Relaxed structures: In0.1875Ga0.8125Sb/Al0.25Ga0.75As0.25Sb0.75 on GaSb(001)

Each layer is strained to the substrate's lattice, and an alloy is one quasirandom cell.

A superlattice of the two layers (Al7As8Ga37In4Sb40), relaxed in r2SCAN:
96
Lattice="8.6394 0 0 0 8.6394 0 0 0 36.5235" pbc="T T T"
Ga 4.301 0 0.642
Ga 4.342 4.321 0.644
In 0.032 0.004 0.861
Ga 8.607 4.32 0.854
Sb 6.33 0 2.348
Sb 2.22 4.32 2.272
Sb 6.408 4.322 2.316
Sb 2.326 0.002 2.395
Ga 2.25 2.191 3.871
Ga 6.389 2.17 3.869
Ga 2.25 6.45 3.869
Ga 6.389 6.472 3.87
Sb -0.001 2.16 5.266
Sb 0 6.481 5.266
Sb 4.32 2.173 5.532
Sb 4.32 6.467 5.532
In 0.002 0 7.023
In 8.638 4.32 7.021
Ga 4.318 0 7.078
Ga 4.322 4.32 7.073
Sb 2.237 0 8.703
Sb 6.403 0 8.704
Sb 2.25 4.32 8.682
Sb 6.389 4.32 8.681
Ga 2.21 2.172 10.228
Ga 6.429 2.177 10.227
Ga 2.21 6.467 10.228
Ga 6.429 6.462 10.228
Sb 0 2.242 11.684
Sb 0 6.397 11.685
Sb 4.32 2.157 11.843
Sb 4.32 6.481 11.843
In 8.62 0 13.329
Ga 0.011 4.319 13.315
Ga 4.331 0 13.397
Ga 4.309 4.319 13.382
Sb 2.139 4.319 14.92
Sb 6.5 4.318 14.871
Sb 2.221 -0.001 14.967
Sb 6.412 8.638 15.023
Ga 2.157 2.157 16.48
Ga 6.483 2.217 16.483
Ga 6.484 6.418 16.481
Ga 2.157 6.48 16.48
Sb 0.002 2.165 18.041
Sb 4.318 2.185 18.004
Sb 0 6.471 18.039
Sb 4.321 6.451 18.001
Ga 4.224 4.32 19.546
Al 4.426 8.635 19.525
Ga 0.108 4.319 19.596
Al 8.521 8.636 19.607
As 6.432 0 21.009
As 2.205 4.321 21.018
Sb 6.451 4.319 20.992
Sb 2.194 8.636 20.986
Ga 6.383 2.082 22.441
Al 2.28 2.251 22.436
Ga 2.26 6.399 22.438
Ga 6.379 6.558 22.436
Sb 0.002 2.158 23.867
As 4.327 2.16 23.87
As 4.323 6.479 23.865
Sb 8.636 6.479 23.867
Ga 4.337 4.323 25.234
Ga 4.313 8.635 25.237
Ga 8.622 4.32 25.381
Ga 0.007 8.637 25.381
Sb 2.188 4.33 26.843
Sb 6.449 4.32 26.849
Sb 2.189 8.636 26.836
Sb 6.454 8.637 26.858
Al 2.167 2.147 28.389
Ga 6.46 2.18 28.395
Ga 2.173 6.501 28.385
Ga 6.463 6.457 28.392
Sb 4.32 2.147 29.936
Sb 8.628 2.155 29.947
Sb -0.001 6.48 29.935
Sb 4.318 6.487 29.926
Ga 4.232 4.322 31.424
Ga 0.101 4.322 31.496
Al 4.423 8.633 31.495
Al 8.521 8.633 31.531
As 2.22 4.322 32.898
Sb 6.437 4.325 32.889
Sb 2.178 8.636 32.939
As 6.443 8.637 32.956
Ga 6.372 2.101 34.36
Al 2.286 2.278 34.352
Ga 2.272 6.374 34.353
Ga 6.37 6.542 34.365
As 4.324 2.166 35.798
Sb 0.002 2.252 35.762
Sb 0.004 6.393 35.769
As 4.319 6.475 35.8
